Relaxed structures from a DFT study of these cases:
- a 2-atom In cluster on Ru(0001), with a quarter layer of O in hcp hollows (2×2)
- a single In adatom on Ru(0001), with a quarter layer of O in hcp hollows (2×2)
- a 3-atom In cluster on Ru(0001), with a quarter layer of O in hcp hollows (2×2)
- a 4-atom In cluster on Ru(0001), with a quarter layer of O in hcp hollows (2×2)
- a 5-atom In cluster on Ru(0001), with a quarter layer of O in hcp hollows (2×2)
- a 6-atom In cluster on Ru(0001), with a quarter layer of O in hcp hollows (2×2)

They can include metastable forms and reference structures, such as a clean host or a free molecule. Learned potentials proposed many of the starting structures, and made any amorphous part.

A slab (InO4Ru64), relaxed in r2SCAN+rVV10 with the first 32 atoms held:
69
Lattice="10.788 0 0 -5.394 9.3427 0 0 0 26" pbc="T T F"
Ru -0.004 1.56 2
Ru 2.693 1.56 2
Ru 5.39 1.56 2
Ru 8.087 1.56 2
Ru -1.353 3.896 2
Ru 1.344 3.896 2
Ru 4.041 3.896 2
Ru 6.738 3.896 2
Ru -2.701 6.231 2
Ru -0.004 6.231 2
Ru 2.693 6.231 2
Ru 5.39 6.231 2
Ru -4.05 8.567 2
Ru -1.353 8.567 2
Ru 1.344 8.567 2
Ru 4.041 8.567 2
Ru 1.344 0.781 4.126
Ru 4.041 0.781 4.126
Ru 6.738 0.781 4.126
Ru 9.435 0.781 4.126
Ru -0.004 3.117 4.126
Ru 2.693 3.117 4.126
Ru 5.39 3.117 4.126
Ru 8.087 3.117 4.126
Ru -1.353 5.453 4.126
Ru 1.344 5.453 4.126
Ru 4.041 5.453 4.126
Ru 6.738 5.453 4.126
Ru -2.701 7.788 4.126
Ru -0.004 7.788 4.126
Ru 2.693 7.788 4.126
Ru 5.39 7.788 4.126
Ru -0.008 1.558 6.216
Ru 5.39 1.56 6.219
Ru -2.701 6.231 6.221
Ru 2.693 6.231 6.219
Ru 2.692 1.529 6.267
Ru 8.085 1.531 6.269
Ru -1.332 3.91 6.261
Ru 1.317 3.91 6.266
Ru 4.068 3.91 6.258
Ru 6.715 3.91 6.271
Ru -0.003 6.203 6.273
Ru 5.39 6.204 6.271
Ru -4.026 8.577 6.26
Ru -1.377 8.582 6.273
Ru 1.368 8.58 6.273
Ru 4.015 8.58 6.269
Ru 2.693 3.118 8.276
Ru 8.09 3.116 8.267
Ru -0.007 7.787 8.273
Ru 5.391 7.792 8.267
Ru 1.414 0.732 8.368
Ru 3.96 0.735 8.381
Ru 6.822 0.734 8.369
Ru 9.358 0.737 8.372
Ru -0.01 3.202 8.37
Ru 5.382 3.207 8.37
Ru -1.273 5.404 8.369
Ru 1.263 5.406 8.38
Ru 4.116 5.401 8.37
Ru 6.655 5.404 8.37
Ru -2.703 7.881 8.37
Ru 2.694 7.885 8.369
O 5.401 1.549 9.5
O -2.701 6.231 9.495
O 2.689 6.246 9.499
O -0.024 1.548 9.59
In 1.803 2.553 10.843

A slab (InO4Ru64), relaxed in r2SCAN+rVV10 with the first 32 atoms held:
69
Lattice="10.788 0 0 -5.394 9.3427 0 0 0 26" pbc="T T F"
Ru -0.004 1.56 2
Ru 2.693 1.56 2
Ru 5.39 1.56 2
Ru 8.087 1.56 2
Ru -1.353 3.896 2
Ru 1.344 3.896 2
Ru 4.041 3.896 2
Ru 6.738 3.896 2
Ru -2.701 6.231 2
Ru -0.004 6.231 2
Ru 2.693 6.231 2
Ru 5.39 6.231 2
Ru -4.05 8.567 2
Ru -1.353 8.567 2
Ru 1.344 8.567 2
Ru 4.041 8.567 2
Ru 1.344 0.781 4.126
Ru 4.041 0.781 4.126
Ru 6.738 0.781 4.126
Ru 9.435 0.781 4.126
Ru -0.004 3.117 4.126
Ru 2.693 3.117 4.126
Ru 5.39 3.117 4.126
Ru 8.087 3.117 4.126
Ru -1.353 5.453 4.126
Ru 1.344 5.453 4.126
Ru 4.041 5.453 4.126
Ru 6.738 5.453 4.126
Ru -2.701 7.788 4.126
Ru -0.004 7.788 4.126
Ru 2.693 7.788 4.126
Ru 5.39 7.788 4.126
Ru -0.006 1.563 6.217
Ru 5.386 1.559 6.217
Ru -2.704 6.234 6.222
Ru 2.687 6.235 6.217
Ru 2.692 1.529 6.26
Ru 8.086 1.532 6.271
Ru -1.331 3.911 6.271
Ru 1.317 3.913 6.259
Ru 4.064 3.911 6.276
Ru 6.713 3.913 6.265
Ru -0.007 6.207 6.271
Ru 5.391 6.202 6.265
Ru -4.027 8.583 6.271
Ru -1.375 8.579 6.271
Ru 1.367 8.583 6.271
Ru 4.017 8.583 6.271
Ru 2.676 3.107 8.28
Ru 8.083 3.12 8.268
Ru -0.003 7.789 8.272
Ru 5.39 7.784 8.268
Ru 1.422 0.739 8.374
Ru 3.96 0.744 8.374
Ru 6.815 0.738 8.371
Ru 9.35 0.734 8.368
Ru -0.004 3.214 8.375
Ru 5.402 3.197 8.376
Ru -1.274 5.407 8.369
Ru 1.269 5.404 8.375
Ru 4.111 5.429 8.374
Ru 6.655 5.407 8.376
Ru -2.703 7.888 8.37
Ru 2.692 7.884 8.372
O 5.405 1.54 9.535
O -0.017 1.557 9.497
O -2.703 6.235 9.496
O 2.679 6.261 9.537
In 3.674 3.704 10.772

A slab (InO4Ru64), relaxed in RPBE with the first 32 atoms held:
69
Lattice="10.788 0 0 -5.394 9.3427 0 0 0 26" pbc="T T F"
Ru -0.004 1.56 2
Ru 2.693 1.56 2
Ru 5.39 1.56 2
Ru 8.087 1.56 2
Ru -1.353 3.896 2
Ru 1.344 3.896 2
Ru 4.041 3.896 2
Ru 6.738 3.896 2
Ru -2.701 6.231 2
Ru -0.004 6.231 2
Ru 2.693 6.231 2
Ru 5.39 6.231 2
Ru -4.05 8.567 2
Ru -1.353 8.567 2
Ru 1.344 8.567 2
Ru 4.041 8.567 2
Ru 1.344 0.781 4.126
Ru 4.041 0.781 4.126
Ru 6.738 0.781 4.126
Ru 9.435 0.781 4.126
Ru -0.004 3.117 4.126
Ru 2.693 3.117 4.126
Ru 5.39 3.117 4.126
Ru 8.087 3.117 4.126
Ru -1.353 5.453 4.126
Ru 1.344 5.453 4.126
Ru 4.041 5.453 4.126
Ru 6.738 5.453 4.126
Ru -2.701 7.788 4.126
Ru -0.004 7.788 4.126
Ru 2.693 7.788 4.126
Ru 5.39 7.788 4.126
Ru 2.693 1.535 6.319
Ru 8.085 1.536 6.32
Ru -0.007 1.558 6.257
Ru 5.39 1.559 6.26
Ru -1.336 3.908 6.315
Ru 1.323 3.908 6.318
Ru 4.062 3.908 6.312
Ru 6.719 3.907 6.324
Ru -2.701 6.231 6.263
Ru -0.004 6.208 6.326
Ru 2.693 6.232 6.26
Ru 5.39 6.208 6.324
Ru -4.031 8.575 6.315
Ru -1.373 8.579 6.325
Ru 1.364 8.578 6.325
Ru 4.02 8.577 6.32
Ru 2.692 3.117 8.37
Ru 8.089 3.116 8.36
Ru -0.007 7.787 8.365
Ru 5.39 7.79 8.36
Ru 1.407 0.742 8.472
Ru 3.969 0.74 8.48
Ru 6.813 0.739 8.466
Ru 9.367 0.742 8.468
Ru -0.007 3.19 8.472
Ru 5.383 3.197 8.471
Ru -1.281 5.41 8.468
Ru 1.272 5.411 8.48
Ru 4.108 5.407 8.471
Ru 6.663 5.409 8.469
Ru -2.702 7.871 8.468
Ru 2.693 7.874 8.466
O -0.029 1.546 9.727
O 5.406 1.548 9.659
O -2.702 6.231 9.652
O 2.691 6.251 9.659
In 1.929 2.671 11.102

A slab (InO4Ru64), relaxed in PBEsol with the first 32 atoms held:
69
Lattice="10.788 0 0 -5.394 9.3427 0 0 0 26" pbc="T T F"
Ru -0.004 1.56 2
Ru 2.693 1.56 2
Ru 5.39 1.56 2
Ru 8.087 1.56 2
Ru -1.353 3.896 2
Ru 1.344 3.896 2
Ru 4.041 3.896 2
Ru 6.738 3.896 2
Ru -2.701 6.231 2
Ru -0.004 6.231 2
Ru 2.693 6.231 2
Ru 5.39 6.231 2
Ru -4.05 8.567 2
Ru -1.353 8.567 2
Ru 1.344 8.567 2
Ru 4.041 8.567 2
Ru 1.344 0.781 4.126
Ru 4.041 0.781 4.126
Ru 6.738 0.781 4.126
Ru 9.435 0.781 4.126
Ru -0.004 3.117 4.126
Ru 2.693 3.117 4.126
Ru 5.39 3.117 4.126
Ru 8.087 3.117 4.126
Ru -1.353 5.453 4.126
Ru 1.344 5.453 4.126
Ru 4.041 5.453 4.126
Ru 6.738 5.453 4.126
Ru -2.701 7.788 4.126
Ru -0.004 7.788 4.126
Ru 2.693 7.788 4.126
Ru 5.39 7.788 4.126
Ru -0.008 1.558 6.211
Ru 5.39 1.56 6.215
Ru -2.701 6.231 6.217
Ru 2.693 6.231 6.215
Ru 2.692 1.531 6.258
Ru 8.085 1.534 6.259
Ru -1.333 3.909 6.254
Ru 1.319 3.91 6.257
Ru 4.066 3.91 6.251
Ru 6.717 3.908 6.263
Ru -0.003 6.205 6.264
Ru 5.39 6.206 6.263
Ru -4.028 8.577 6.254
Ru -1.375 8.581 6.264
Ru 1.366 8.579 6.263
Ru 4.018 8.578 6.259
Ru 2.695 3.119 8.265
Ru 8.09 3.116 8.258
Ru -0.007 7.787 8.262
Ru 5.39 7.792 8.257
Ru 1.409 0.736 8.357
Ru 3.966 0.737 8.366
Ru 6.817 0.736 8.353
Ru 9.363 0.74 8.354
Ru -0.01 3.195 8.358
Ru 5.384 3.203 8.356
Ru -1.277 5.407 8.355
Ru 1.268 5.41 8.366
Ru 4.113 5.405 8.356
Ru 6.66 5.407 8.355
Ru -2.702 7.876 8.355
Ru 2.694 7.88 8.353
O 5.404 1.55 9.483
O -2.701 6.231 9.478
O 2.69 6.248 9.482
O -0.031 1.545 9.563
In 1.844 2.588 10.823

A slab (In2O4Ru64), relaxed in r2SCAN+rVV10 with the first 32 atoms held:
70
Lattice="10.788 0 0 -5.394 9.3427 0 0 0 26" pbc="T T F"
Ru -0.004 1.56 2
Ru 2.693 1.56 2
Ru 5.39 1.56 2
Ru 8.087 1.56 2
Ru -1.353 3.896 2
Ru 1.344 3.896 2
Ru 4.041 3.896 2
Ru 6.738 3.896 2
Ru -2.701 6.231 2
Ru -0.004 6.231 2
Ru 2.693 6.231 2
Ru 5.39 6.231 2
Ru -4.05 8.567 2
Ru -1.353 8.567 2
Ru 1.344 8.567 2
Ru 4.041 8.567 2
Ru 1.344 0.781 4.126
Ru 4.041 0.781 4.126
Ru 6.738 0.781 4.126
Ru 9.435 0.781 4.126
Ru -0.004 3.117 4.126
Ru 2.693 3.117 4.126
Ru 5.39 3.117 4.126
Ru 8.087 3.117 4.126
Ru -1.353 5.453 4.126
Ru 1.344 5.453 4.126
Ru 4.041 5.453 4.126
Ru 6.738 5.453 4.126
Ru -2.701 7.788 4.126
Ru -0.004 7.788 4.126
Ru 2.693 7.788 4.126
Ru 5.39 7.788 4.126
Ru -0.006 1.558 6.22
Ru 5.387 1.558 6.219
Ru -2.704 6.23 6.219
Ru 2.698 6.234 6.211
Ru 2.692 1.529 6.261
Ru 8.082 1.535 6.274
Ru -1.329 3.908 6.268
Ru 1.317 3.906 6.262
Ru 4.068 3.909 6.26
Ru 6.715 3.904 6.272
Ru -0.008 6.203 6.263
Ru 5.393 6.208 6.265
Ru -4.033 8.576 6.277
Ru -1.38 8.581 6.26
Ru 1.369 8.582 6.26
Ru 4.023 8.58 6.265
Ru 2.694 3.112 8.288
Ru 8.09 3.119 8.274
Ru 1.3 5.426 8.348
Ru -0.01 7.791 8.288
Ru 5.385 7.785 8.274
Ru 1.423 0.739 8.372
Ru 3.958 0.734 8.382
Ru 6.816 0.73 8.374
Ru 9.35 0.734 8.367
Ru -0.019 3.195 8.379
Ru 5.388 3.212 8.372
Ru -1.297 5.402 8.377
Ru 4.119 5.406 8.368
Ru 6.657 5.402 8.367
Ru -2.699 7.881 8.373
Ru 2.691 7.877 8.37
O -0.027 1.54 9.517
O 5.397 1.568 9.493
O -2.733 6.225 9.521
O 2.756 6.264 9.579
In 0.263 6.638 10.749
In 1.881 3.95 10.761

A slab (In2O4Ru64), relaxed in r2SCAN+rVV10 with the first 32 atoms held:
70
Lattice="10.788 0 0 -5.394 9.3427 0 0 0 26" pbc="T T F"
Ru -0.004 1.56 2
Ru 2.693 1.56 2
Ru 5.39 1.56 2
Ru 8.087 1.56 2
Ru -1.353 3.896 2
Ru 1.344 3.896 2
Ru 4.041 3.896 2
Ru 6.738 3.896 2
Ru -2.701 6.231 2
Ru -0.004 6.231 2
Ru 2.693 6.231 2
Ru 5.39 6.231 2
Ru -4.05 8.567 2
Ru -1.353 8.567 2
Ru 1.344 8.567 2
Ru 4.041 8.567 2
Ru 1.344 0.781 4.126
Ru 4.041 0.781 4.126
Ru 6.738 0.781 4.126
Ru 9.435 0.781 4.126
Ru -0.004 3.117 4.126
Ru 2.693 3.117 4.126
Ru 5.39 3.117 4.126
Ru 8.087 3.117 4.126
Ru -1.353 5.453 4.126
Ru 1.344 5.453 4.126
Ru 4.041 5.453 4.126
Ru 6.738 5.453 4.126
Ru -2.701 7.788 4.126
Ru -0.004 7.788 4.126
Ru 2.693 7.788 4.126
Ru 5.39 7.788 4.126
Ru 0.002 1.564 6.211
Ru 5.387 1.559 6.221
Ru -2.705 6.23 6.22
Ru 2.69 6.23 6.221
Ru 2.695 1.537 6.264
Ru 8.082 1.532 6.26
Ru -1.328 3.912 6.259
Ru 1.326 3.91 6.264
Ru 4.058 3.905 6.277
Ru 6.71 3.909 6.26
Ru -0.008 6.207 6.274
Ru 5.387 6.2 6.261
Ru -4.024 8.581 6.259
Ru -1.376 8.576 6.274
Ru 1.366 8.58 6.271
Ru 4.014 8.578 6.26
Ru 9.384 0.752 8.345
Ru 2.688 3.114 8.274
Ru 8.083 3.119 8.286
Ru -0.002 7.79 8.276
Ru 5.39 7.784 8.286
Ru 1.421 0.735 8.369
Ru 3.959 0.732 8.367
Ru 6.8 0.732 8.377
Ru -0.006 3.206 8.369
Ru 5.392 3.208 8.371
Ru -1.272 5.403 8.373
Ru 1.26 5.406 8.367
Ru 4.121 5.409 8.372
Ru 6.657 5.406 8.379
Ru -2.704 7.883 8.372
Ru 2.68 7.866 8.377
O 5.364 1.551 9.513
O -2.689 6.238 9.493
O 2.672 6.213 9.514
O 0.056 1.595 9.59
In 8.495 2.05 10.769
In 4.663 8.671 10.768

A slab (In2O4Ru64), relaxed in RPBE with the first 32 atoms held:
70
Lattice="10.788 0 0 -5.394 9.3427 0 0 0 26" pbc="T T F"
Ru -0.004 1.56 2
Ru 2.693 1.56 2
Ru 5.39 1.56 2
Ru 8.087 1.56 2
Ru -1.353 3.896 2
Ru 1.344 3.896 2
Ru 4.041 3.896 2
Ru 6.738 3.896 2
Ru -2.701 6.231 2
Ru -0.004 6.231 2
Ru 2.693 6.231 2
Ru 5.39 6.231 2
Ru -4.05 8.567 2
Ru -1.353 8.567 2
Ru 1.344 8.567 2
Ru 4.041 8.567 2
Ru 1.344 0.781 4.126
Ru 4.041 0.781 4.126
Ru 6.738 0.781 4.126
Ru 9.435 0.781 4.126
Ru -0.004 3.117 4.126
Ru 2.693 3.117 4.126
Ru 5.39 3.117 4.126
Ru 8.087 3.117 4.126
Ru -1.353 5.453 4.126
Ru 1.344 5.453 4.126
Ru 4.041 5.453 4.126
Ru 6.738 5.453 4.126
Ru -2.701 7.788 4.126
Ru -0.004 7.788 4.126
Ru 2.693 7.788 4.126
Ru 5.39 7.788 4.126
Ru 2.692 1.536 6.313
Ru 8.084 1.539 6.324
Ru -0.006 1.559 6.261
Ru 5.387 1.558 6.26
Ru -1.334 3.906 6.318
Ru 1.322 3.907 6.32
Ru 4.061 3.906 6.309
Ru 6.719 3.903 6.324
Ru -2.703 6.23 6.261
Ru -0.005 6.207 6.321
Ru 2.695 6.233 6.256
Ru 5.393 6.212 6.316
Ru -4.036 8.575 6.327
Ru -1.374 8.578 6.314
Ru 1.363 8.579 6.309
Ru 4.027 8.579 6.316
Ru 2.694 3.111 8.379
Ru 8.089 3.118 8.364
Ru -0.009 7.792 8.38
Ru 5.387 7.787 8.363
Ru 1.415 0.744 8.47
Ru 3.968 0.739 8.478
Ru 6.811 0.736 8.468
Ru 9.361 0.741 8.463
Ru -0.015 3.183 8.474
Ru 5.387 3.203 8.468
Ru -1.302 5.41 8.473
Ru 1.3 5.427 8.477
Ru 4.108 5.412 8.465
Ru 6.667 5.408 8.463
Ru -2.699 7.868 8.47
Ru 2.691 7.866 8.465
O 5.403 1.567 9.648
O -0.028 1.537 9.677
O -2.734 6.223 9.678
O 2.76 6.27 9.726
In 1.894 3.825 10.999
In 0.198 6.731 10.997

A slab (In2O4Ru64), relaxed in PBEsol with the first 32 atoms held:
70
Lattice="10.788 0 0 -5.394 9.3427 0 0 0 26" pbc="T T F"
Ru -0.004 1.56 2
Ru 2.693 1.56 2
Ru 5.39 1.56 2
Ru 8.087 1.56 2
Ru -1.353 3.896 2
Ru 1.344 3.896 2
Ru 4.041 3.896 2
Ru 6.738 3.896 2
Ru -2.701 6.231 2
Ru -0.004 6.231 2
Ru 2.693 6.231 2
Ru 5.39 6.231 2
Ru -4.05 8.567 2
Ru -1.353 8.567 2
Ru 1.344 8.567 2
Ru 4.041 8.567 2
Ru 1.344 0.781 4.126
Ru 4.041 0.781 4.126
Ru 6.738 0.781 4.126
Ru 9.435 0.781 4.126
Ru -0.004 3.117 4.126
Ru 2.693 3.117 4.126
Ru 5.39 3.117 4.126
Ru 8.087 3.117 4.126
Ru -1.353 5.453 4.126
Ru 1.344 5.453 4.126
Ru 4.041 5.453 4.126
Ru 6.738 5.453 4.126
Ru -2.701 7.788 4.126
Ru -0.004 7.788 4.126
Ru 2.693 7.788 4.126
Ru 5.39 7.788 4.126
Ru -0.006 1.558 6.215
Ru 5.387 1.558 6.215
Ru -2.704 6.23 6.214
Ru 2.698 6.234 6.206
Ru 2.691 1.531 6.253
Ru 8.083 1.538 6.264
Ru -1.33 3.908 6.263
Ru 1.319 3.905 6.256
Ru 4.066 3.908 6.251
Ru 6.717 3.903 6.264
Ru -0.009 6.205 6.256
Ru 5.392 6.21 6.256
Ru -4.035 8.575 6.267
Ru -1.378 8.579 6.254
Ru 1.367 8.582 6.251
Ru 4.025 8.579 6.256
Ru 9.356 0.739 8.349
Ru 2.694 3.11 8.28
Ru 8.089 3.119 8.264
Ru 1.308 5.432 8.33
Ru 6.662 5.405 8.349
Ru -0.008 7.794 8.281
Ru 5.386 7.786 8.262
Ru 1.419 0.739 8.355
Ru 3.964 0.737 8.363
Ru 6.816 0.735 8.355
Ru -0.019 3.186 8.365
Ru 5.387 3.206 8.356
Ru -1.301 5.406 8.365
Ru 4.115 5.41 8.352
Ru -2.7 7.872 8.355
Ru 2.693 7.874 8.351
O -0.026 1.531 9.5
O 5.402 1.563 9.474
O -2.737 6.225 9.502
O 2.767 6.275 9.555
In 1.834 3.938 10.73
In 0.252 6.614 10.726

A slab (In3O4Ru64), relaxed in r2SCAN+rVV10 with the first 32 atoms held:
71
Lattice="10.788 0 0 -5.394 9.3427 0 0 0 26" pbc="T T F"
Ru -0.004 1.56 2
Ru 2.693 1.56 2
Ru 5.39 1.56 2
Ru 8.087 1.56 2
Ru -1.353 3.896 2
Ru 1.344 3.896 2
Ru 4.041 3.896 2
Ru 6.738 3.896 2
Ru -2.701 6.231 2
Ru -0.004 6.231 2
Ru 2.693 6.231 2
Ru 5.39 6.231 2
Ru -4.05 8.567 2
Ru -1.353 8.567 2
Ru 1.344 8.567 2
Ru 4.041 8.567 2
Ru 1.344 0.781 4.126
Ru 4.041 0.781 4.126
Ru 6.738 0.781 4.126
Ru 9.435 0.781 4.126
Ru -0.004 3.117 4.126
Ru 2.693 3.117 4.126
Ru 5.39 3.117 4.126
Ru 8.087 3.117 4.126
Ru -1.353 5.453 4.126
Ru 1.344 5.453 4.126
Ru 4.041 5.453 4.126
Ru 6.738 5.453 4.126
Ru -2.701 7.788 4.126
Ru -0.004 7.788 4.126
Ru 2.693 7.788 4.126
Ru 5.39 7.788 4.126
Ru 0.001 1.563 6.21
Ru 5.385 1.563 6.209
Ru -2.701 6.231 6.22
Ru 2.693 6.225 6.21
Ru 2.693 1.542 6.267
Ru 8.087 1.53 6.272
Ru -1.332 3.908 6.261
Ru 1.329 3.904 6.266
Ru 4.056 3.904 6.267
Ru 6.718 3.909 6.261
Ru -0.005 6.207 6.261
Ru 5.391 6.207 6.262
Ru -4.028 8.578 6.261
Ru -1.374 8.578 6.261
Ru 1.37 8.582 6.272
Ru 4.016 8.582 6.272
Ru 2.693 3.117 8.273
Ru 8.087 3.129 8.297
Ru -0.014 7.783 8.297
Ru 5.4 7.783 8.298
Ru 1.421 0.736 8.363
Ru 3.965 0.736 8.363
Ru 6.769 0.763 8.375
Ru 9.404 0.763 8.375
Ru -0.005 3.206 8.363
Ru 5.391 3.206 8.363
Ru -1.265 5.402 8.377
Ru 1.266 5.409 8.363
Ru 4.119 5.409 8.363
Ru 6.65 5.402 8.377
Ru 2.693 7.824 8.375
Ru -2.701 7.89 8.378
O -2.701 6.231 9.477
O 0.068 1.601 9.554
O 5.318 1.601 9.555
O 2.692 6.148 9.555
In 8.086 1.891 10.735
In 1.06 8.401 10.735
In 4.323 8.401 10.735

A slab (In3O4Ru64), relaxed in r2SCAN+rVV10 with the first 32 atoms held:
71
Lattice="10.788 0 0 -5.394 9.3427 0 0 0 26" pbc="T T F"
Ru -0.004 1.56 2
Ru 2.693 1.56 2
Ru 5.39 1.56 2
Ru 8.087 1.56 2
Ru -1.353 3.896 2
Ru 1.344 3.896 2
Ru 4.041 3.896 2
Ru 6.738 3.896 2
Ru -2.701 6.231 2
Ru -0.004 6.231 2
Ru 2.693 6.231 2
Ru 5.39 6.231 2
Ru -4.05 8.567 2
Ru -1.353 8.567 2
Ru 1.344 8.567 2
Ru 4.041 8.567 2
Ru 1.344 0.781 4.126
Ru 4.041 0.781 4.126
Ru 6.738 0.781 4.126
Ru 9.435 0.781 4.126
Ru -0.004 3.117 4.126
Ru 2.693 3.117 4.126
Ru 5.39 3.117 4.126
Ru 8.087 3.117 4.126
Ru -1.353 5.453 4.126
Ru 1.344 5.453 4.126
Ru 4.041 5.453 4.126
Ru 6.738 5.453 4.126
Ru -2.701 7.788 4.126
Ru -0.004 7.788 4.126
Ru 2.693 7.788 4.126
Ru 5.39 7.788 4.126
Ru -0.007 1.563 6.212
Ru 5.39 1.559 6.197
Ru -2.702 6.231 6.238
Ru 2.688 6.232 6.211
Ru 2.69 1.547 6.272
Ru 8.089 1.532 6.263
Ru -1.331 3.909 6.268
Ru 1.33 3.903 6.273
Ru 4.051 3.904 6.267
Ru 6.723 3.919 6.256
Ru -0.006 6.205 6.268
Ru 5.395 6.204 6.259
Ru -4.024 8.577 6.259
Ru -1.38 8.569 6.256
Ru 1.369 8.578 6.263
Ru 4.015 8.582 6.264
Ru 2.698 3.119 8.347
Ru 8.08 3.116 8.265
Ru -0.006 7.794 8.265
Ru 5.389 7.789 8.265
Ru 1.366 0.747 8.373
Ru 4.021 0.738 8.36
Ru 6.809 0.74 8.364
Ru 9.351 0.735 8.366
Ru -0.002 3.209 8.376
Ru 5.416 3.152 8.356
Ru -1.274 5.407 8.373
Ru 1.264 5.404 8.376
Ru 6.643 5.405 8.386
Ru 4.079 5.452 8.37
Ru -2.708 7.892 8.382
Ru 2.691 7.883 8.366
O -0.09 1.581 9.546
O -2.706 6.235 9.49
O 2.628 6.291 9.545
O 5.457 1.517 9.594
In 2.651 1.256 10.701
In 4.404 4.151 10.711
In 4.24 2.265 13.067

A slab (In3O4Ru64), relaxed in RPBE with the first 32 atoms held:
71
Lattice="10.788 0 0 -5.394 9.3427 0 0 0 26" pbc="T T F"
Ru -0.004 1.56 2
Ru 2.693 1.56 2
Ru 5.39 1.56 2
Ru 8.087 1.56 2
Ru -1.353 3.896 2
Ru 1.344 3.896 2
Ru 4.041 3.896 2
Ru 6.738 3.896 2
Ru -2.701 6.231 2
Ru -0.004 6.231 2
Ru 2.693 6.231 2
Ru 5.39 6.231 2
Ru -4.05 8.567 2
Ru -1.353 8.567 2
Ru 1.344 8.567 2
Ru 4.041 8.567 2
Ru 1.344 0.781 4.126
Ru 4.041 0.781 4.126
Ru 6.738 0.781 4.126
Ru 9.435 0.781 4.126
Ru -0.004 3.117 4.126
Ru 2.693 3.117 4.126
Ru 5.39 3.117 4.126
Ru 8.087 3.117 4.126
Ru -1.353 5.453 4.126
Ru 1.344 5.453 4.126
Ru 4.041 5.453 4.126
Ru 6.738 5.453 4.126
Ru -2.701 7.788 4.126
Ru -0.004 7.788 4.126
Ru 2.693 7.788 4.126
Ru 5.39 7.788 4.126
Ru 2.693 1.546 6.316
Ru 8.087 1.534 6.326
Ru -0.002 1.561 6.254
Ru 5.388 1.561 6.254
Ru -1.337 3.905 6.312
Ru 1.333 3.902 6.317
Ru 4.053 3.902 6.317
Ru 6.723 3.905 6.312
Ru -2.701 6.231 6.26
Ru -0.005 6.213 6.312
Ru 2.693 6.229 6.254
Ru 5.39 6.213 6.312
Ru -4.034 8.575 6.312
Ru -1.369 8.575 6.312
Ru 1.366 8.579 6.327
Ru 4.019 8.579 6.327
Ru 2.693 3.117 8.362
Ru 8.087 3.124 8.387
Ru -0.011 7.785 8.387
Ru 5.396 7.785 8.387
Ru 1.407 0.744 8.458
Ru 3.978 0.744 8.458
Ru 6.764 0.766 8.485
Ru 9.409 0.766 8.485
Ru -0.005 3.19 8.458
Ru 5.391 3.19 8.458
Ru -1.273 5.407 8.471
Ru 1.28 5.417 8.458
Ru 4.106 5.416 8.459
Ru 6.658 5.407 8.471
Ru 2.693 7.818 8.485
Ru -2.701 7.88 8.47
O -2.702 6.231 9.626
O 0.073 1.604 9.718
O 5.313 1.604 9.718
O 2.693 6.141 9.718
In 8.089 1.998 10.973
In 0.965 8.345 10.973
In 4.422 8.346 10.971

A slab (In3O4Ru64), relaxed in PBEsol with the first 32 atoms held:
71
Lattice="10.788 0 0 -5.394 9.3427 0 0 0 26" pbc="T T F"
Ru -0.004 1.56 2
Ru 2.693 1.56 2
Ru 5.39 1.56 2
Ru 8.087 1.56 2
Ru -1.353 3.896 2
Ru 1.344 3.896 2
Ru 4.041 3.896 2
Ru 6.738 3.896 2
Ru -2.701 6.231 2
Ru -0.004 6.231 2
Ru 2.693 6.231 2
Ru 5.39 6.231 2
Ru -4.05 8.567 2
Ru -1.353 8.567 2
Ru 1.344 8.567 2
Ru 4.041 8.567 2
Ru 1.344 0.781 4.126
Ru 4.041 0.781 4.126
Ru 6.738 0.781 4.126
Ru 9.435 0.781 4.126
Ru -0.004 3.117 4.126
Ru 2.693 3.117 4.126
Ru 5.39 3.117 4.126
Ru 8.087 3.117 4.126
Ru -1.353 5.453 4.126
Ru 1.344 5.453 4.126
Ru 4.041 5.453 4.126
Ru 6.738 5.453 4.126
Ru -2.701 7.788 4.126
Ru -0.004 7.788 4.126
Ru 2.693 7.788 4.126
Ru 5.39 7.788 4.126
Ru 0.001 1.563 6.204
Ru 5.385 1.563 6.204
Ru -2.701 6.231 6.216
Ru 2.693 6.225 6.204
Ru 2.693 1.544 6.258
Ru 8.087 1.532 6.266
Ru -1.335 3.907 6.254
Ru 1.331 3.903 6.258
Ru 4.055 3.903 6.258
Ru 6.72 3.907 6.254
Ru -0.005 6.21 6.254
Ru 5.391 6.21 6.254
Ru -4.031 8.577 6.254
Ru -1.372 8.577 6.254
Ru 1.368 8.581 6.266
Ru 4.018 8.581 6.266
Ru 1.417 0.739 8.347
Ru 3.969 0.739 8.347
Ru 2.693 3.117 8.261
Ru 8.087 3.13 8.292
Ru -0.004 3.201 8.347
Ru 5.39 3.201 8.346
Ru 1.272 5.411 8.347
Ru 4.114 5.411 8.347
Ru -0.015 7.782 8.292
Ru 5.401 7.782 8.292
Ru 6.761 0.768 8.361
Ru 9.412 0.768 8.361
Ru -1.269 5.404 8.361
Ru 6.654 5.404 8.36
Ru 2.693 7.815 8.361
Ru -2.701 7.885 8.361
O 0.079 1.608 9.536
O 5.307 1.608 9.536
O 2.693 6.136 9.536
O -2.701 6.231 9.457
In 8.086 1.863 10.708
In 1.083 8.416 10.708
In 4.303 8.415 10.708
